Relaxed structures: amorphous Sb42Se33Te25

A learned potential made each cell by melting and quenching, and DFT then relaxed it at 0 K.

A cell of the glass, with its volume free (Sb42Se33Te25), relaxed in r2SCAN+rVV10:
100
Lattice="14.8497 0 0 0 14.8497 0 0 0 14.8497" pbc="T T T"
Te 5.036 2.071 0.12
Se 2.187 12.34 0.178
Te 0.115 9.047 0.313
Sb 8.569 11.495 0.35
Te 12.436 0.617 0.46
Sb 6.267 4.637 0.455
Se 11.03 10.71 0.733
Sb 13.891 3.344 1.095
Sb 11.279 8.152 1.18
Se 8.775 7.394 1.304
Se 8.287 14.679 1.485
Sb 10.035 1.778 1.624
Te 11.49 4.783 1.566
Sb 7.172 9.387 1.746
Te 1.766 0.598 1.832
Sb 14.794 13.252 1.784
Sb 2.902 10.372 1.949
Te 0.621 5.667 2.179
Se 7.905 3.952 2.38
Te 5.041 12.346 2.412
Te 4.699 5.975 2.472
Te 12.312 13.635 3.651
Sb 13.586 9.994 3.806
Te 4.99 1.93 3.932
Te 13.758 2.676 3.931
Sb 1.804 3.255 3.923
Se 1.028 12.202 3.911
Se 11.419 8.272 3.986
Sb 3.15 14.438 4.093
Sb 12.482 5.435 4.178
Te 8.167 10.109 4.311
Sb 10.745 1.155 4.437
Sb 6.404 4.776 4.359
Se 0.629 8.285 4.451
Te 4.23 9.019 4.539
Sb 8.64 6.783 4.691
Sb 5.754 11.379 4.995
Te 8.349 14.53 5.01
Te 10.076 4.362 5.378
Se 2.258 5.116 5.684
Se 1.837 1.284 5.921
Sb 10.136 12.519 5.912
Sb 1.917 9.916 6.005
Sb 13.88 13.267 6.05
Se 13.212 10.724 6.28
Sb 4.252 2.203 6.677
Se 4.871 14.532 7.053
Te 13.384 6.985 7.305
Se 8.323 7.274 7.292
Te 11.65 14.222 7.612
Te 13.911 2.846 7.712
Sb 5.72 7.972 7.653
Sb 0.736 5.12 7.817
Se 5.386 5.43 7.828
Se 2.38 8.149 7.891
Se 7.375 2.551 8.025
Te 8.473 11.413 7.971
Sb 10.333 9.237 8.184
Sb 7.189 14.833 8.292
Se 3.875 11.742 8.491
Sb 11.631 4.384 8.567
Se 0.256 11.944 8.975
Sb 2.205 13.679 9.105
Se 2.641 3.048 9.45
Sb 3.669 5.401 9.817
Se 10.791 2.182 9.879
Sb 2.87 9.769 9.896
Se 12.415 9.986 9.87
Se 8.883 5.422 10.101
Sb 12.783 6.646 10.079
Se 8.95 8.757 10.331
Sb 12.871 12.54 10.312
Te 5.362 8.531 10.451
Sb 8.256 2.927 10.579
Se 5.956 14.798 10.607
Te 9.404 12.974 10.789
Te 13.939 0.752 10.977
Se 0.361 6.46 11.012
Sb 0.234 3.731 11.319
Sb 6.646 12.304 11.392
Te 5.588 4.463 11.689
Te 2.696 13.482 11.885
Sb 10.435 9.889 12.169
Sb 3.933 2.234 12.287
Sb 11.675 1.951 12.604
Sb 8.756 6.327 12.563
Se 13.649 12.03 12.841
Se 12.975 4.204 12.936
Se 11.115 7.413 13.041
Se 10.003 13.895 13.144
Sb 0.185 14.199 13.138
Se 7.923 9.971 13.163
Sb 1.638 10.497 13.206
Se 1.843 3.408 13.385
Te 9.165 3.754 13.698
Sb 7.762 0.399 13.846
Se 6.155 13.154 13.783
Se 3.539 6.912 14.05
Sb 0.955 6.489 14.335
Sb 4.158 9.413 14.29

A cell of the glass, with its volume free (Sb42Se33Te25), relaxed in r2SCAN+rVV10:
100
Lattice="14.8164 0 0 0 14.8164 0 0 0 14.8164" pbc="T T T"
Te 0.243 4.837 0.129
Se 4.382 3.597 0.363
Se 13.361 10.067 0.528
Se 6.153 14.788 0.701
Sb 8.495 1.084 0.823
Se 6.082 8.162 0.809
Sb 9.045 7.579 1.043
Se 1.732 0.785 1.113
Sb 1.595 9.08 1.318
Se 13.117 14.226 1.43
Te 11.76 6.386 1.495
Te 3.699 12.276 1.55
Sb 6.337 5.699 2.088
Sb 13.924 1.767 2.278
Sb 4.26 1.989 2.409
Sb 6.609 12.835 2.513
Sb 2.809 5.621 2.596
Te 10.031 10.356 2.576
Se 11.246 2.429 2.654
Sb 12.512 9 2.715
Sb 3.793 9.865 3.028
Te 0.665 7.32 3.342
Sb 0.732 12.613 3.306
Se 8.301 6.777 3.419
Te 9.131 14.036 3.484
Sb 11.2 4.745 3.814
Te 6.63 3.117 3.85
Se 2.45 3.423 3.894
Se 4.52 6.718 4.41
Se 5.216 14.143 4.414
Te 13.029 11.981 4.477
Se 13.699 4.714 4.581
Te 6.94 10.033 4.643
Se 1.526 14.669 4.72
Se 2.041 10.802 4.777
Sb 9.599 10.626 5.394
Sb 7.419 0.288 5.515
Se 12.965 0.964 5.61
Sb 10.643 7.843 5.687
Sb 4.879 4.498 5.776
Sb 5.259 11.741 6.348
Te 13.419 8.29 6.402
Te 9.846 2.567 6.467
Sb 14.778 14.263 6.721
Sb 13.239 3.434 6.831
Se 7.122 5.476 6.929
Sb 14.218 11.095 6.926
Se 0.968 3.311 7.336
Sb 2.874 8.694 7.276
Te 7.537 12.89 7.595
Sb 11.152 0.326 7.702
Te 5.731 1.908 7.837
Se 3.508 6.272 8.221
Se 4.913 9.912 8.299
Te 3.371 13.665 8.251
Sb 9.942 7.251 8.435
Se 8.641 9.493 8.461
Te 12.024 11.584 8.63
Sb 8.139 3.208 8.698
Sb 0.668 1.241 8.871
Sb 5.944 6.801 8.996
Se 13.722 5.789 9.062
Sb 12.636 8.208 9.135
Se 1.108 9.247 9.088
Se 12.866 1.465 9.401
Sb 5.577 14.56 9.741
Te 9.164 0.64 9.95
Sb 3.637 3.685 10.08
Sb 2.664 11.653 10.415
Se 0.499 13.131 10.433
Se 5.962 4.8 10.716
Sb 7.539 10.088 10.777
Sb 13.833 11.041 11.018
Te 10.43 4.636 11.302
Sb 13.266 4.776 11.386
Se 9.526 11.687 11.423
Se 4.529 8.661 11.647
Te 4.119 1.441 11.686
Se 2.198 4.812 11.904
Te 8.255 7.681 12.091
Sb 1.909 8.052 12.061
Se 11.706 8.797 12.058
Sb 10.356 1.958 12.213
Te 4.172 13.078 12.471
Te 14.344 1.184 12.719
Se 1.386 10.501 12.806
Se 12.604 12.557 12.763
Sb 7.88 13.288 12.878
Te 7.674 2.103 13.006
Te 13.529 7.056 13.115
Sb 5.813 6.807 13.268
Sb 2.105 2.85 13.818
Sb 4.424 10.684 13.937
Sb 11.189 10.66 13.862
Te 7.234 11.007 14.44
Se 9.872 13.999 14.414
Sb 0.268 13.941 14.53
Sb 13.021 2.876 14.61
Se 2.584 7.274 14.554
Te 8.179 5.061 14.738

A cell of the glass, with its volume free (Sb42Se33Te25), relaxed in r2SCAN+rVV10:
100
Lattice="14.8662 0 0 0 14.8662 0 0 0 14.8662" pbc="T T T"
Se 3.659 5.582 0.001
Sb 13.349 13.159 0.146
Te 10.786 4.691 0.466
Se 5.45 0.689 0.68
Sb 12.072 7.216 0.701
Se 11.99 10.99 0.775
Se 6.292 11.485 1.025
Sb 0.728 3.849 1.146
Sb 3.731 10.867 1.074
Sb 7.941 1.265 1.331
Se 9.915 8.425 1.517
Te 1.065 8.307 1.6
Sb 2.154 14.303 1.613
Sb 8.237 6.383 1.652
Te 11.58 0.048 1.833
Se 0.34 12.374 1.821
Te 6.009 8.074 2.286
Se 6.786 3.539 2.411
Sb 4.014 5.356 2.565
Sb 10.105 12.652 2.695
Te 2.758 2.733 2.8
Se 13.595 3.141 2.83
Se 1.47 6.191 2.972
Sb 14.039 9.929 3.15
Se 3.402 12.769 3.381
Sb 5.891 13.769 3.619
Sb 11.704 4.993 3.76
Se 10.238 2.786 4.096
Se 8.9 6.214 4.243
Se 12.179 12.175 4.324
Se 8.337 10.436 4.464
Te 12.235 8.322 4.709
Te 0.337 14.828 4.688
Sb 7.954 3.796 4.786
Se 4.527 10.119 4.822
Te 8.979 14.36 4.8
Sb 0.39 2.839 5.029
Sb 6.567 8.465 5.035
Sb 12.352 14.8 4.98
Te 5.279 1.133 5.251
Sb 2.65 8.427 5.461
Te 0.548 10.834 5.535
Sb 7.208 12.344 5.828
Te 4.437 5.995 5.881
Se 0.102 5.735 6.166
Se 13.078 2.433 6.544
Sb 12.499 5 6.635
Sb 11.176 11.504 6.836
Sb 13.353 9.515 7.059
Se 2.83 13.341 7.189
Se 2.151 2.323 7.32
Se 12.41 13.7 7.539
Sb 5.083 14.548 7.695
Sb 0.886 0.108 7.832
Te 8.876 5.168 7.99
Se 5.66 3.414 8.171
Se 4.92 10.505 8.337
Sb 2.767 8.996 8.357
Sb 1.374 5.081 8.529
Te 4.338 6.643 8.608
Te 8.815 0.837 8.663
Se 8.183 9.203 8.789
Se 0.494 11.242 9.242
Sb 3.988 1.782 9.423
Se 14.139 3.631 9.408
Sb 9.909 7.4 9.41
Sb 11.394 1.313 9.593
Se 0.331 7.223 9.715
Sb 7.617 3.289 9.838
Te 11.059 11.063 9.909
Sb 4.292 12.438 9.966
Sb 13.367 12.629 10.379
Sb 13.179 5.772 10.573
Sb 6.445 9.398 10.794
Te 1.522 14.835 10.838
Te 10.719 3.705 11.133
Se 6.623 11.986 11.126
Se 5.743 1.192 11.49
Te 2.645 4.165 11.546
Sb 1.915 11.247 11.462
Te 6.328 5.828 11.575
Sb 0.407 2.418 11.775
Te 2.365 8.469 12.027
Te 11.571 14.776 12.128
Sb 9.133 6.714 12.192
Sb 8.775 0.263 12.458
Se 13.796 11.405 12.67
Te 12.062 8.06 12.81
Te 8.251 9.234 13.033
Sb 11.159 10.745 12.976
Se 14.035 5.155 13.065
Sb 4.264 2.371 13.271
Sb 12.339 3.172 13.458
Te 4.502 9.352 13.541
Se 8.633 2.455 13.95
Sb 6.007 4.561 14.078
Sb 5.973 13.321 14.089
Se 3.054 12.903 14.372
Se 8.666 13.572 14.542
Te 0.278 1.351 14.604

A cell of the glass, with its volume free (Sb42Se33Te25), relaxed in r2SCAN+rVV10:
100
Lattice="14.9331 0 0 0 14.9331 0 0 0 14.9331" pbc="T T T"
Sb 1.537 13.692 0.029
Te 13.585 1.621 0.137
Te 2.706 1.393 0.246
Se 12.203 5.196 0.333
Sb 2.314 7.601 0.394
Te 9.071 11.925 0.367
Sb 12.697 7.913 0.679
Sb 9.112 0.028 0.845
Te 6.376 6.373 0.926
Se 12.934 10.786 0.875
Se 9.299 2.793 1.441
Sb 5.498 3.769 1.626
Te 10.021 8.31 1.73
Sb 4.545 10.142 2.023
Se 3.038 4.45 2.172
Te 11.598 14.305 2.235
Se 4.454 12.744 2.271
Sb 10.787 11.048 2.392
Sb 12.206 3.782 2.539
Se 0.909 7.507 2.545
Te 0.308 13.625 2.55
Sb 0.379 10.018 3.129
Se 6.885 9.809 3.151
Se 14.593 4.595 3.3
Sb 6.838 7.195 3.62
Te 7.623 14.714 3.794
Se 3.615 0.848 3.961
Sb 8.866 2.384 3.965
Sb 0.325 2.265 4.236
Te 10.692 5.575 4.187
Sb 2.755 13.249 4.206
Se 4.379 7.536 4.347
Te 6.079 3.951 4.491
Sb 3.485 5.114 4.651
Se 2.435 10.253 4.76
Sb 10.776 0.4 4.875
Te 13.129 9.384 4.971
Sb 5.538 0.553 5.647
Sb 12.857 6.651 5.655
Te 9.34 9.917 5.843
Te 13.006 1.835 5.868
Te 5.232 12.636 6.117
Se 1.464 6.995 6.49
Te 12.103 12.729 6.559
Te 1.389 3.075 6.763
Sb 6.67 9.42 6.823
Sb 10.257 7.142 7.115
Se 8.086 2.163 7.173
Sb 1.32 9.66 7.16
Sb 1.14 0.236 7.313
Te 6.91 6.664 7.452
Sb 10.09 0.554 7.753
Se 8.344 13.599 7.907
Te 11.171 4.456 8.232
Sb 10.015 11.546 8.172
Sb 14.909 6.043 8.374
Se 1.781 12.227 8.509
Te 3.604 0.675 8.665
Sb 4.012 6.729 8.715
Se 3.482 9.31 8.659
Sb 4.248 12.839 8.82
Sb 13.683 12.713 9.098
Sb 8.482 3.778 9.217
Se 7.176 10.348 9.227
Se 14.356 0.282 9.258
Se 10.592 8.323 9.439
Te 14.054 8.583 9.474
Te 5.337 3.51 10.098
Sb 8.049 8.07 10.226
Se 1.806 6.009 10.314
Se 11.475 13.317 10.408
Se 9.328 1.726 10.655
Sb 7.079 0.376 10.769
Sb 11.784 5.54 10.853
Se 4.899 7.412 11.155
Sb 1.231 8.432 11.317
Se 12.545 3.069 11.487
Te 0.998 2.586 11.621
Se 7.826 12.977 11.76
Se 9.415 5.315 11.852
Te 14.506 11.419 11.929
Sb 11.703 11.302 12.125
Sb 6.007 5.275 12.165
Sb 3.704 2.017 12.312
Se 8.405 9.456 12.443
Se 3.936 13.143 12.56
Sb 3.858 10.546 12.936
Se 11.831 8.07 13.147
Sb 14.33 14.415 13.133
Se 6.59 1.106 13.264
Se 10.443 0.236 13.448
Te 0.202 6.874 13.505
Sb 11.281 2.832 13.734
Se 4.086 4.285 13.657
Sb 9.365 7.458 13.806
Sb 6.282 13.449 13.807
Sb 0.793 3.383 14.282
Sb 12.057 13.102 14.395
Se 5.797 10.215 14.621
Te 1.766 10.366 14.894

A cell of the glass, with its volume free (Sb42Se33Te25), relaxed in r2SCAN+rVV10:
100
Lattice="14.7345 0 0 0 14.7345 0 0 0 14.7345" pbc="T T T"
Se 5.174 7.386 0.396
Te 8.046 4.226 0.464
Se 3.878 3.75 0.587
Sb 5.606 12.922 0.588
Se 10.991 1.584 0.676
Te 12.612 9.694 0.808
Se 0.393 2.388 1.178
Te 0.718 6.59 1.41
Se 6.755 0.749 1.501
Sb 6.973 8.968 1.658
Sb 0.164 11.311 1.659
Sb 11.191 12.217 1.981
Sb 5.406 5.4 2.129
Te 11.836 5.576 2.08
Se 2.439 13.827 2.119
Sb 3.024 8.49 2.343
Sb 4.43 1.537 2.797
Sb 14.227 4.176 3.081
Sb 13.159 7.986 3.056
Sb 0.362 0.425 3.232
Se 7.731 6.997 3.231
Se 9.598 14.286 3.174
Te 9.552 10.248 3.256
Sb 8.838 2.83 3.721
Se 1.063 9.839 3.68
Se 12.918 12.411 3.844
Sb 7.794 12.456 3.846
Se 3.557 6.4 3.88
Te 5.248 9.981 3.853
Se 12.627 2.234 4.086
Se 1.907 2.378 4.289
Sb 3.04 12.486 4.407
Te 6.138 3.352 4.52
Sb 10.116 5.373 4.555
Te 5.058 14.469 4.926
Sb 6.267 7.372 5.53
Te 14.206 5.886 5.598
Sb 10.861 14.242 5.608
Te 0.764 13.655 5.934
Sb 11.98 3.719 6.173
Te 9.521 1.956 6.397
Se 11.229 7.814 6.43
Sb 11.033 10.428 6.414
Te 8.568 12.795 6.568
Sb 2.446 1.113 6.688
Se 7.743 9.235 6.838
Te 8.078 5.372 6.879
Se 1.89 8.911 7.016
Se 4.39 11.595 7.039
Sb 1.773 4.691 7.077
Se 13.583 10.582 7.067
Se 0.468 2.525 7.768
Sb 14.232 8.083 7.903
Te 4.555 3.329 8.124
Se 4.546 7.055 8.108
Sb 5.561 13.812 8.234
Sb 9.387 7.62 8.299
Se 12.041 13.743 8.33
Sb 2.143 11.096 8.386
Sb 5.653 9.358 8.928
Se 10.123 10.437 8.947
Se 11.966 5.41 9.189
Sb 6.203 5.521 9.49
Te 3.159 14.383 9.527
Te 1.381 5.977 9.605
Sb 12.532 11.167 9.768
Sb 14.337 0.278 10.071
Te 7.147 1.771 10.125
Sb 10.173 13.99 10.227
Se 3.258 9.788 10.427
Te 6.678 12.25 10.38
Sb 13.971 4.28 10.486
Se 7.167 8.018 10.588
Sb 4.46 2.45 10.821
Te 13.816 8.786 10.766
Te 11.829 1.404 11.111
Se 0.081 12.641 11.144
Sb 11.099 6.871 11.189
Se 9.049 5.114 11.352
Sb 4.146 12.05 11.652
Se 4.925 4.923 11.781
Se 1.007 1.353 12.134
Te 11.011 12.053 12.162
Sb 8.325 0.756 12.518
Se 2.39 6.957 12.75
Sb 8.15 10.512 12.761
Te 13.088 5.417 12.933
Sb 7.41 6.227 13.13
Sb 1.173 13.707 13.29
Sb 10.004 2.978 13.371
Se 4.616 14.446 13.46
Sb 0.308 8.235 13.668
Te 5.284 10.35 13.682
Sb 6.128 1.974 14.012
Sb 13.252 1.742 14.094
Sb 1.741 4.767 14.094
Te 9.326 8.243 14.165
Se 1.702 10.395 14.389
Te 8.348 12.648 14.669
Se 13.712 13.941 14.665
